Relaxed structures from a DFT study of Ir on W's site in free-standing monolayer 2H-WS2

They can include metastable forms and reference structures, such as a clean host or a free molecule. Learned potentials proposed many of the starting structures, and made any amorphous part.

A slab (IrS72W35, net moment 1 μB), relaxed in HSE06:
108
Lattice="18.9535 0 0 -9.4768 16.4142 0 0 0 19" pbc="T T F"
S 3.137 1.817 7.95
S 6.303 1.819 7.945
S 9.471 1.819 7.942
S 12.635 1.82 7.944
S 15.797 1.838 7.947
S -0.014 1.97 7.904
S 7.89 4.549 7.942
S -1.588 4.617 7.935
S 1.581 4.609 7.939
S 4.73 4.557 7.941
S 11.053 4.55 7.942
S 14.211 4.564 7.94
S -3.163 7.314 7.94
S -0.001 7.328 7.938
S 3.16 7.314 7.941
S 6.31 7.284 7.941
S 9.473 7.277 7.941
S 12.636 7.285 7.941
S -4.737 10.028 7.939
S -1.58 10.046 7.94
S 1.582 10.048 7.941
S 4.741 10.037 7.94
S 7.884 10 7.942
S 11.066 9.998 7.942
S -6.312 12.744 7.92
S 9.477 12.682 7.928
S -3.164 12.769 7.945
S 0.002 12.776 7.941
S 3.17 12.775 7.947
S 6.332 12.769 7.927
S -4.753 15.492 7.936
S -1.587 15.503 7.943
S 1.584 15.505 7.943
S 4.754 15.498 7.927
S -7.971 15.48 8.012
S 8.044 15.558 8.054
W 9.474 -0.001 9.5
W 15.765 0.01 9.5
Ir 0.114 0.267 9.5
W 4.721 2.735 9.5
W 7.889 2.727 9.5
W 11.051 2.729 9.5
W 14.213 2.742 9.5
W -1.607 2.814 9.5
W 1.565 2.799 9.5
W -3.168 5.496 9.5
W -0.003 5.514 9.5
W 3.163 5.493 9.5
W 6.309 5.462 9.5
W 9.471 5.458 9.5
W 12.633 5.466 9.5
W -1.582 8.226 9.5
W 1.581 8.228 9.5
W 4.74 8.213 9.5
W 7.89 8.184 9.5
W 11.057 8.183 9.5
W 14.212 8.21 9.5
W -6.309 10.933 9.5
W -3.162 10.944 9.5
W 3.165 10.949 9.5
W 6.315 10.945 9.5
W 9.475 10.891 9.5
W 0.001 10.955 9.5
W 11.038 13.545 9.5
W 7.94 13.582 9.5
W -4.753 13.674 9.5
W -1.581 13.681 9.5
W 1.583 13.684 9.5
W 4.761 13.686 9.5
W -6.318 16.389 9.5
W -3.174 16.407 9.5
W 3.172 16.408 9.5
S 8.044 15.558 10.946
S -7.971 15.48 10.988
S 3.137 1.817 11.051
S 6.303 1.819 11.055
S 9.471 1.819 11.059
S 12.635 1.82 11.056
S 15.796 1.838 11.053
S -0.015 1.97 11.096
S 7.89 4.549 11.058
S -1.589 4.617 11.065
S 1.581 4.609 11.061
S 4.73 4.557 11.059
S 11.053 4.55 11.058
S 14.211 4.564 11.06
S -3.163 7.314 11.06
S -0.001 7.328 11.062
S 3.16 7.314 11.059
S 6.31 7.284 11.059
S 9.473 7.277 11.059
S 12.636 7.285 11.059
S -4.737 10.028 11.061
S -1.58 10.046 11.059
S 1.582 10.048 11.059
S 4.741 10.037 11.059
S 7.884 10 11.058
S 11.066 9.998 11.058
S -6.312 12.744 11.08
S 9.477 12.682 11.071
S -3.164 12.769 11.055
S 0.002 12.776 11.059
S 3.17 12.775 11.053
S 6.332 12.769 11.072
S -4.753 15.492 11.064
S -1.587 15.503 11.057
S 1.584 15.505 11.057
S 4.754 15.497 11.073

A slab (IrS72W35, charge -1), relaxed in HSE06:
108
Lattice="18.9535 0 0 -9.4768 16.4142 0 0 0 19" pbc="T T F"
S 0.008 2.126 7.708
S 1.61 4.703 7.849
S 3.177 1.839 7.862
S 6.334 1.819 7.909
S 9.501 1.814 7.94
S 14.233 4.528 7.95
S -1.597 4.637 7.907
S 4.761 4.58 7.894
S 7.919 4.551 7.93
S -3.169 7.318 7.935
S 6.329 7.296 7.935
S -0.006 7.363 7.904
S 3.174 7.351 7.91
S -4.749 10.029 7.943
S 4.739 10.044 7.947
S -1.59 10.058 7.933
S 1.578 10.065 7.934
S -6.339 12.738 7.918
S -3.175 12.771 7.934
S -0.002 12.781 7.941
S -7.914 15.44 7.874
S -4.744 15.492 7.898
S -1.579 15.502 7.931
S 15.843 1.727 7.995
S 12.677 1.803 7.966
S 11.079 4.539 7.95
S 9.488 7.276 7.951
S 12.644 7.274 7.952
S 7.887 10.002 7.968
S 11.052 10 7.963
S 9.417 12.692 7.987
S 3.171 12.775 7.968
S 6.329 12.758 8.012
S 1.596 15.498 7.956
S 4.792 15.48 8.019
S 8.06 15.5 8.212
Ir 0.305 0.439 9.227
W 4.739 2.747 9.438
W -1.516 2.798 9.437
W 1.585 2.876 9.371
W 0.016 5.54 9.446
W 3.181 5.519 9.448
W -6.348 16.39 9.42
W 6.298 0 9.471
W 7.904 2.725 9.482
W 11.078 2.719 9.509
W 14.264 2.712 9.52
W 12.657 5.449 9.509
W -3.159 5.494 9.49
W 6.325 5.464 9.477
W 9.49 5.451 9.502
W -4.738 8.209 9.504
W -1.583 8.235 9.486
W 1.579 8.237 9.477
W 4.742 8.213 9.491
W 7.9 8.177 9.511
W 11.067 8.176 9.514
W 3.152 10.943 9.511
W 6.299 10.911 9.533
W 9.469 10.885 9.537
W 12.636 10.937 9.507
W -3.172 10.951 9.496
W -0.01 10.959 9.496
W 11.01 13.566 9.492
W -4.766 13.686 9.478
W -1.593 13.685 9.492
W 1.572 13.676 9.513
W -0.002 16.41 9.499
W 3.168 16.4 9.527
W 7.899 13.568 9.638
W 4.731 13.652 9.563
W 6.36 16.326 9.639
S 0.059 1.946 10.943
S -8.099 15.528 10.867
S 3.122 1.842 10.951
S 6.293 1.827 11.019
S 7.895 4.542 11.044
S -1.547 4.604 11.01
S 1.601 4.625 10.994
S 4.731 4.554 11.012
S 0.004 7.326 11.034
S 3.158 7.31 11.034
S -3.185 12.784 11.043
S -4.799 15.523 11.018
S -1.607 15.51 11.043
S 9.476 1.817 11.054
S 12.666 1.817 11.073
S 15.893 1.818 11.068
S 11.071 4.541 11.063
S 14.248 4.546 11.065
S -3.149 7.31 11.054
S 6.31 7.269 11.052
S 9.484 7.263 11.068
S 12.652 7.273 11.067
S -4.738 10.034 11.063
S -1.589 10.048 11.052
S 1.564 10.037 11.055
S 4.717 10.006 11.074
S 7.884 9.977 11.088
S 11.076 9.99 11.076
S 3.128 12.748 11.089
S 6.271 12.682 11.141
S 9.503 12.674 11.122
S -6.327 12.77 11.063
S -0.022 12.775 11.059
S 1.565 15.499 11.07
S 4.698 15.474 11.122
S 7.733 15.325 11.292

A slab (IrS72W35, charge -2, net moment 1 μB), relaxed in HSE06:
108
Lattice="18.9535 0 0 -9.4768 16.4142 0 0 0 19" pbc="T T F"
S -7.75 15.388 7.735
S 6.32 1.825 7.929
S 3.119 1.856 7.932
S 4.728 4.567 7.943
S 7.899 4.554 7.944
S 6.312 7.289 7.942
S 9.478 7.279 7.943
S -4.721 10.017 7.934
S -1.569 10.035 7.95
S 4.73 10.033 7.947
S 7.881 10.01 7.941
S 11.069 9.998 7.926
S -6.283 12.713 7.876
S 9.442 12.71 7.91
S -3.132 12.754 7.919
S 0.014 12.771 7.948
S -4.689 15.487 7.879
S -1.561 15.5 7.936
S 9.491 1.821 7.954
S 12.665 1.822 7.994
S 11.07 4.549 7.965
S 14.232 4.547 7.997
S -1.585 4.597 8.01
S 1.561 4.613 7.974
S -3.154 7.305 7.971
S -0.003 7.318 7.972
S 3.153 7.313 7.951
S 12.649 7.278 7.956
S 1.581 10.043 7.954
S 3.166 12.775 7.97
S 6.295 12.761 7.955
S 1.595 15.505 7.967
S 4.761 15.507 8
S 15.835 1.82 8.071
S 0.007 1.886 8.103
S 8 15.487 8.151
W 11.053 13.617 9.377
W -4.73 13.669 9.444
W -6.313 16.384 9.373
W 4.734 2.729 9.485
W 7.896 2.73 9.498
W 11.058 2.73 9.527
W 3.161 5.5 9.514
W 6.314 5.466 9.498
W 9.476 5.463 9.506
W 12.639 5.469 9.529
W -4.737 8.218 9.514
W -1.579 8.234 9.526
W 1.583 8.231 9.519
W 4.739 8.211 9.504
W 7.895 8.192 9.497
W 11.061 8.192 9.498
W -6.3 10.931 9.477
W -3.153 10.947 9.495
W 3.158 10.943 9.516
W 6.302 10.935 9.509
W 9.489 10.909 9.481
W 0.002 10.954 9.511
W 7.891 13.545 9.542
W -1.575 13.678 9.494
W 1.577 13.679 9.52
W 4.734 13.672 9.545
W -3.154 16.406 9.477
W 0 16.411 9.51
W 3.156 16.407 9.546
W 14.22 2.74 9.573
W 1.613 2.835 9.56
W -1.558 2.857 9.634
W -3.166 5.511 9.555
W -0.004 5.526 9.556
W 6.291 16.355 9.616
Ir 18.469 0.377 9.803
S -8.079 15.574 10.768
S 3.164 1.763 11.018
S 6.308 1.811 11.042
S 7.904 10.014 11.05
S 11.072 10.018 11.043
S 9.54 12.723 11.028
S -6.333 12.786 10.993
S -3.174 12.779 11.038
S -4.779 15.495 10.992
S 9.463 1.82 11.068
S 12.621 1.821 11.103
S 15.781 1.838 11.149
S 4.741 4.547 11.054
S 1.607 4.643 11.113
S 7.89 4.551 11.056
S 11.047 4.559 11.076
S 14.205 4.58 11.109
S -3.168 7.344 11.092
S 3.17 7.318 11.071
S 6.318 7.287 11.057
S 9.476 7.289 11.057
S 12.633 7.304 11.071
S 0.006 7.352 11.095
S 1.579 10.048 11.076
S 4.737 10.022 11.069
S -4.739 10.051 11.057
S -1.583 10.06 11.072
S 6.297 12.715 11.112
S -0.011 12.774 11.069
S 3.146 12.756 11.084
S -1.596 15.499 11.053
S 1.559 15.497 11.084
S 4.69 15.475 11.135
S -1.594 4.681 11.153
S 7.818 15.377 11.194
S 0.037 2.079 11.265

A slab (IrS72W35, charge +2, net moment 1 μB), relaxed in rev-vdW-DF2:
108
Lattice="19.0394 0 0 -9.5197 16.4886 0 0 0 19" pbc="T T F"
S 3.161 1.832 7.927
S 6.341 1.834 7.923
S 9.52 1.832 7.921
S 12.698 1.834 7.923
S 15.878 1.832 7.927
S 0 1.927 7.905
S -1.591 4.62 7.919
S 1.591 4.62 7.919
S 4.761 4.581 7.92
S 7.933 4.575 7.922
S 11.106 4.575 7.922
S 14.278 4.581 7.92
S -3.177 7.339 7.922
S 3.177 7.339 7.922
S 6.346 7.32 7.921
S 9.52 7.315 7.921
S 12.693 7.32 7.92
S 0 7.351 7.92
S -4.763 10.075 7.922
S -1.589 10.087 7.923
S 1.589 10.087 7.923
S 4.763 10.075 7.923
S 7.929 10.053 7.921
S 11.11 10.053 7.921
S -6.339 12.813 7.906
S -3.177 12.829 7.925
S 0 12.833 7.923
S 3.177 12.829 7.925
S 6.339 12.813 7.907
S 9.52 12.776 7.917
S -4.772 15.569 7.919
S -1.592 15.579 7.925
S 1.592 15.579 7.925
S 4.772 15.57 7.919
S -7.991 15.569 7.98
S 7.991 15.569 7.98
W 6.334 0.004 9.5
W 9.52 0.006 9.5
W 12.706 0.004 9.5
Ir 0 0.181 9.5
W 7.932 2.745 9.499
W 11.107 2.745 9.499
W -1.581 2.798 9.5
W 1.581 2.798 9.5
W 4.753 2.751 9.5
W 14.287 2.752 9.5
W 0 5.526 9.5
W 3.183 5.508 9.5
W 6.346 5.491 9.499
W 9.52 5.488 9.499
W 12.693 5.491 9.499
W 15.857 5.508 9.5
W 4.766 8.244 9.5
W 7.932 8.228 9.5
W 11.108 8.228 9.499
W 14.274 8.244 9.499
W -1.589 8.256 9.499
W 1.589 8.256 9.5
W -3.179 10.995 9.499
W 0 11.002 9.5
W 3.179 10.995 9.5
W 6.351 10.987 9.5
W 9.52 10.958 9.5
W 12.689 10.987 9.5
W -4.771 13.74 9.5
W -1.589 13.747 9.5
W 1.589 13.747 9.5
W 4.771 13.741 9.5
W 7.931 13.658 9.5
W 11.108 13.658 9.5
W -6.346 16.481 9.5
W 6.346 16.481 9.5
S -7.991 15.569 11.02
S 7.991 15.569 11.021
S 3.161 1.832 11.073
S 6.341 1.834 11.076
S 9.52 1.832 11.078
S 12.698 1.834 11.076
S 15.878 1.833 11.073
S 0 1.928 11.095
S -1.591 4.62 11.081
S 1.591 4.62 11.081
S 4.761 4.581 11.079
S 7.933 4.575 11.077
S 11.106 4.575 11.077
S 14.278 4.581 11.079
S -3.177 7.339 11.077
S 3.177 7.339 11.077
S 6.346 7.32 11.079
S 9.52 7.315 11.078
S 12.693 7.32 11.078
S 0 7.351 11.079
S -4.763 10.075 11.077
S -1.589 10.087 11.076
S 1.589 10.087 11.076
S 4.763 10.075 11.077
S 7.929 10.053 11.079
S 11.11 10.053 11.079
S -6.339 12.813 11.093
S -3.176 12.828 11.074
S 0 12.833 11.076
S 3.177 12.829 11.075
S 6.339 12.813 11.094
S 9.52 12.775 11.083
S -4.772 15.569 11.081
S -1.592 15.579 11.075
S 1.592 15.579 11.075
S 4.772 15.57 11.081

A slab (IrS72W35, charge +1), relaxed in rev-vdW-DF2:
108
Lattice="19.0394 0 0 -9.5197 16.4886 0 0 0 19" pbc="T T F"
S 3.148 1.832 7.93
S 6.332 1.831 7.926
S 9.52 1.828 7.923
S 12.708 1.831 7.926
S 15.891 1.832 7.93
S 0 1.993 7.873
S -1.593 4.64 7.92
S 1.593 4.64 7.92
S 4.756 4.58 7.921
S 7.93 4.568 7.924
S 11.109 4.568 7.924
S 14.284 4.58 7.921
S -3.177 7.349 7.923
S 3.177 7.349 7.922
S 6.342 7.314 7.922
S 9.52 7.305 7.922
S 12.698 7.314 7.922
S 0 7.366 7.919
S 7.922 10.037 7.922
S 11.117 10.036 7.922
S -4.764 10.078 7.922
S -1.59 10.096 7.924
S 1.59 10.096 7.924
S 4.764 10.078 7.922
S 9.52 12.723 7.905
S -6.357 12.813 7.903
S -3.187 12.834 7.928
S 0 12.839 7.924
S 3.187 12.834 7.928
S 6.357 12.813 7.903
S -4.796 15.57 7.923
S -1.599 15.579 7.927
S 1.599 15.579 7.927
S 4.796 15.57 7.923
S -8.052 15.571 8.007
S 8.052 15.571 8.007
W 6.32 0.001 9.5
W 9.52 0.002 9.5
W 12.719 0.001 9.5
Ir 0 0.303 9.5
W 7.929 2.739 9.5
W 11.111 2.739 9.5
W -1.571 2.818 9.5
W 1.571 2.818 9.5
W 4.743 2.751 9.5
W 14.297 2.751 9.5
W -3.184 5.519 9.5
W 0 5.545 9.5
W 3.184 5.52 9.5
W 6.342 5.485 9.5
W 9.52 5.479 9.5
W 12.697 5.485 9.5
W 4.764 8.248 9.5
W 7.93 8.215 9.5
W 11.11 8.215 9.5
W 14.275 8.248 9.5
W -1.589 8.266 9.5
W 1.589 8.266 9.5
W 9.52 10.929 9.5
W -3.182 10.999 9.5
W 0 11.009 9.5
W 3.182 10.999 9.5
W 6.348 10.987 9.5
W 12.692 10.987 9.5
W 7.973 13.619 9.5
W 11.066 13.619 9.5
W -4.788 13.74 9.5
W -1.594 13.748 9.5
W 1.594 13.748 9.5
W 4.788 13.74 9.5
W -6.374 16.478 9.5
W 6.375 16.478 9.5
S -8.052 15.571 10.993
S 8.052 15.571 10.993
S 3.149 1.832 11.07
S 6.332 1.831 11.074
S 9.52 1.828 11.077
S 12.708 1.831 11.074
S 15.891 1.832 11.071
S 0 1.993 11.127
S -1.593 4.64 11.08
S 1.593 4.64 11.08
S 4.756 4.58 11.079
S 7.93 4.568 11.076
S 11.109 4.568 11.076
S 14.284 4.58 11.079
S -3.177 7.349 11.078
S 3.177 7.349 11.078
S 6.342 7.314 11.077
S 9.52 7.305 11.078
S 12.697 7.314 11.078
S 0 7.366 11.081
S 7.922 10.037 11.078
S 11.117 10.036 11.078
S -4.764 10.078 11.078
S -1.59 10.096 11.076
S 1.59 10.096 11.076
S 4.764 10.078 11.078
S 9.52 12.723 11.095
S -6.357 12.813 11.097
S -3.187 12.834 11.072
S 0 12.839 11.076
S 3.187 12.834 11.072
S 6.357 12.813 11.097
S -4.796 15.57 11.077
S -1.599 15.579 11.073
S 1.599 15.579 11.073
S 4.796 15.57 11.077

A slab (IrS72W35, net moment 1 μB), relaxed in rev-vdW-DF2:
108
Lattice="19.0394 0 0 -9.5197 16.4886 0 0 0 19" pbc="T T F"
S 0.002 2.061 7.703
S 3.201 1.851 7.822
S 1.612 4.682 7.823
S -7.88 15.503 7.803
S 6.371 1.835 7.867
S 9.543 1.831 7.899
S 12.721 1.821 7.926
S -1.604 4.628 7.875
S 4.784 4.603 7.858
S 7.955 4.583 7.891
S 11.123 4.572 7.912
S 14.288 4.556 7.914
S -3.183 7.339 7.898
S 6.361 7.338 7.895
S 9.529 7.325 7.913
S 12.695 7.318 7.914
S -0.006 7.37 7.871
S 3.186 7.367 7.874
S -4.768 10.07 7.904
S -1.594 10.089 7.893
S 1.585 10.097 7.893
S 4.76 10.086 7.907
S 7.932 10.072 7.926
S 11.094 10.068 7.922
S -6.345 12.797 7.881
S -3.173 12.82 7.888
S 0.001 12.83 7.898
S 3.178 12.829 7.923
S -4.734 15.562 7.852
S -1.575 15.573 7.886
S 1.598 15.569 7.911
S 15.89 1.752 7.955
S 6.346 12.827 7.971
S 9.464 12.815 7.962
S 4.791 15.557 7.977
S 8.026 15.58 8.126
Ir 0.299 0.325 9.197
W 6.345 0.004 9.446
W -1.544 2.784 9.43
W 1.593 2.842 9.363
W 4.769 2.76 9.419
W 0.014 5.536 9.432
W 3.192 5.525 9.432
W -6.341 16.472 9.392
W 9.52 0 9.474
W 7.942 2.747 9.46
W 11.121 2.742 9.488
W 14.311 2.732 9.503
W -3.175 5.507 9.473
W 6.356 5.497 9.457
W 9.531 5.489 9.481
W 12.707 5.485 9.49
W -4.76 8.244 9.484
W 4.763 8.247 9.469
W 7.937 8.234 9.489
W 11.113 8.234 9.493
W -1.589 8.257 9.466
W 1.587 8.259 9.457
W -3.179 10.995 9.472
W -0.008 10.999 9.472
W 3.164 10.989 9.486
W 6.332 10.967 9.507
W 9.513 10.973 9.514
W 12.692 10.988 9.483
W -4.764 13.745 9.452
W -1.592 13.744 9.466
W 1.577 13.737 9.487
W 4.739 13.718 9.538
W 11.11 13.68 9.466
W 3.166 16.481 9.504
W 7.892 13.687 9.623
W 6.359 16.424 9.613
S 0.042 1.878 10.934
S -8.031 15.589 10.906
S 3.154 1.843 10.954
S 6.332 1.838 11.016
S 9.517 1.831 11.049
S -1.557 4.604 11.016
S 1.604 4.61 10.996
S 4.758 4.575 11.012
S 7.932 4.572 11.041
S 0.004 7.34 11.031
S 3.172 7.331 11.031
S 6.342 7.313 11.048
S -1.593 10.083 11.047
S 1.572 10.072 11.049
S -3.184 12.836 11.037
S -4.79 15.592 11.01
S -1.604 15.579 11.037
S 12.707 1.831 11.072
S 15.936 1.834 11.076
S 11.114 4.573 11.062
S 14.302 4.575 11.065
S -3.164 7.335 11.052
S 9.524 7.313 11.063
S 12.703 7.318 11.065
S 7.927 10.048 11.082
S -4.757 10.079 11.057
S 4.739 10.052 11.066
S 11.118 10.061 11.073
S 6.283 12.746 11.131
S -6.332 12.831 11.05
S -0.019 12.825 11.052
S 3.135 12.803 11.082
S 9.546 12.798 11.106
S 4.699 15.55 11.115
S 1.565 15.569 11.065
S 7.73 15.411 11.297

A slab (IrS72W35, charge -1), relaxed in rev-vdW-DF2:
108
Lattice="19.0394 0 0 -9.5197 16.4886 0 0 0 19" pbc="T T F"
S -7.777 15.407 7.692
S -6.299 12.746 7.838
S 3.079 1.833 7.906
S 6.32 1.828 7.903
S 9.521 1.828 7.924
S 4.729 4.572 7.91
S 7.92 4.566 7.913
S 11.109 4.568 7.933
S -3.172 7.345 7.944
S 3.163 7.344 7.922
S 6.331 7.312 7.91
S 9.514 7.303 7.911
S 12.701 7.308 7.927
S -0.004 7.358 7.943
S 7.916 10.044 7.902
S 11.12 10.031 7.89
S -4.739 10.056 7.905
S -1.571 10.083 7.924
S 1.595 10.094 7.925
S 4.76 10.082 7.915
S 9.494 12.744 7.858
S -3.142 12.808 7.889
S 0.022 12.833 7.919
S 3.197 12.842 7.935
S 6.349 12.832 7.912
S -4.717 15.548 7.856
S -1.571 15.571 7.908
S 1.611 15.581 7.934
S 12.716 1.838 7.958
S -0.056 1.948 8.021
S 15.9 1.853 8.025
S -1.608 4.642 7.982
S 1.554 4.622 7.964
S 14.286 4.578 7.965
S 4.814 15.595 7.96
S 8.112 15.592 8.1
W 11.111 13.647 9.359
W -4.752 13.717 9.431
W -6.389 16.409 9.354
W 12.708 0.002 9.524
W 4.715 2.728 9.472
W 7.912 2.736 9.485
W 11.099 2.742 9.512
W -3.195 5.545 9.546
W 3.174 5.519 9.502
W 6.326 5.479 9.485
W 9.507 5.481 9.493
W 12.686 5.494 9.518
W -0.016 5.561 9.547
W 4.759 8.248 9.489
W 7.923 8.22 9.481
W 11.104 8.222 9.484
W -4.763 8.254 9.504
W -1.586 8.274 9.518
W 1.59 8.271 9.508
W 9.529 10.944 9.46
W -6.328 10.967 9.464
W -3.166 10.995 9.485
W 0.01 11.009 9.5
W 3.185 11.001 9.499
W 6.347 10.992 9.488
W 7.967 13.631 9.503
W -1.579 13.74 9.482
W 1.598 13.747 9.504
W 4.784 13.748 9.518
W -3.178 16.477 9.467
W 0.001 16.486 9.496
W 1.528 2.806 9.553
W 14.277 2.763 9.556
W -1.587 2.886 9.622
W 6.369 16.466 9.575
Ir 18.7 0.432 9.763
S -8.097 15.583 10.801
S 3.128 1.743 11.015
S 6.308 1.815 11.045
S 11.116 10.055 11.046
S -6.355 12.824 11.002
S -3.184 12.835 11.045
S 9.578 12.763 11.026
S -4.812 15.556 10.991
S 9.495 1.826 11.071
S 12.676 1.831 11.103
S 15.847 1.854 11.149
S 4.744 4.552 11.06
S 7.911 4.564 11.061
S 11.085 4.576 11.081
S 14.257 4.605 11.117
S 1.605 4.652 11.101
S 6.339 7.312 11.059
S 9.509 7.315 11.061
S 12.681 7.334 11.078
S -3.188 7.385 11.102
S 0.007 7.393 11.107
S 3.183 7.35 11.076
S -4.76 10.093 11.066
S -1.585 10.111 11.079
S 1.597 10.102 11.079
S 4.771 10.076 11.068
S 7.939 10.052 11.05
S 0.001 12.839 11.072
S 3.186 12.829 11.079
S 6.361 12.799 11.098
S 7.93 15.504 11.147
S -1.603 15.57 11.057
S 1.583 15.574 11.082
S 4.758 15.565 11.115
S -1.617 4.719 11.161
S -0.005 2.128 11.308

A slab (IrS72W35, charge -2, net moment 1 μB), relaxed in rev-vdW-DF2:
108
Lattice="19.0394 0 0 -9.5197 16.4886 0 0 0 19" pbc="T T F"
S -7.781 15.489 7.736
S 6.366 1.835 7.92
S 3.172 1.876 7.912
S 4.761 4.595 7.935
S 7.941 4.582 7.939
S 3.167 7.338 7.945
S 6.345 7.331 7.936
S 9.523 7.323 7.939
S -4.745 10.063 7.93
S -1.578 10.07 7.945
S 1.583 10.077 7.95
S 4.748 10.077 7.945
S 7.921 10.072 7.935
S 11.112 10.062 7.921
S -6.31 12.783 7.872
S -3.146 12.809 7.913
S 0.009 12.819 7.945
S 9.48 12.812 7.914
S -4.703 15.563 7.871
S -1.567 15.567 7.93
S 9.537 1.829 7.951
S 12.716 1.826 7.991
S -1.586 4.586 7.998
S 1.572 4.618 7.952
S 11.121 4.573 7.96
S 14.296 4.562 7.99
S -3.167 7.326 7.964
S -0.003 7.333 7.967
S 12.704 7.316 7.95
S 3.165 12.823 7.967
S 6.303 12.819 7.954
S 1.59 15.568 7.964
S 4.749 15.568 7.999
S 0.038 1.824 8.108
S 15.896 1.813 8.063
S 7.943 15.543 8.102
W 3.198 0 9.387
W -7.918 13.728 9.386
W 4.777 2.747 9.493
W 7.94 2.747 9.51
W 11.109 2.744 9.54
W 3.171 5.513 9.522
W 6.35 5.5 9.509
W 9.522 5.496 9.518
W 12.698 5.497 9.54
W 4.759 8.245 9.516
W 7.932 8.242 9.51
W 11.111 8.242 9.51
W -4.757 8.252 9.524
W -1.586 8.257 9.536
W 1.589 8.255 9.53
W -6.333 10.989 9.489
W -3.168 10.993 9.507
W -0.003 10.993 9.525
W 3.164 10.985 9.53
W 6.33 10.986 9.523
W 9.529 10.984 9.493
W -4.747 13.734 9.455
W -1.585 13.736 9.507
W 1.574 13.733 9.537
W -3.162 16.48 9.489
W -0.005 16.483 9.525
W 14.281 2.747 9.584
W -1.553 2.832 9.633
W 1.666 2.834 9.556
W -3.174 5.519 9.562
W 0.001 5.523 9.562
W 7.892 13.636 9.558
W 4.733 13.726 9.563
W 6.283 16.416 9.635
W 3.15 16.478 9.563
Ir 18.491 0.306 9.802
S -8.1 15.673 10.8
S 9.576 12.823 11.049
S -6.36 12.856 11.021
S -4.792 15.571 11.021
S 3.21 1.787 11.051
S 6.351 1.822 11.072
S 9.508 1.829 11.099
S 12.674 1.83 11.135
S 1.615 4.638 11.143
S 4.77 4.573 11.08
S 7.931 4.579 11.085
S 11.099 4.585 11.105
S 14.272 4.597 11.134
S 3.183 7.338 11.099
S 6.351 7.327 11.086
S 9.521 7.333 11.085
S 12.69 7.341 11.098
S -3.18 7.362 11.118
S 0.005 7.361 11.119
S -4.763 10.096 11.084
S -1.594 10.093 11.101
S 1.58 10.079 11.106
S 4.755 10.063 11.099
S 7.945 10.074 11.081
S 11.116 10.081 11.072
S -3.189 12.834 11.068
S -0.019 12.821 11.101
S 3.144 12.801 11.12
S 6.308 12.77 11.143
S -1.605 15.566 11.085
S 1.551 15.561 11.119
S 15.849 1.842 11.176
S -1.594 4.664 11.172
S 4.677 15.535 11.174
S 0.057 2.019 11.255
S 7.786 15.427 11.264
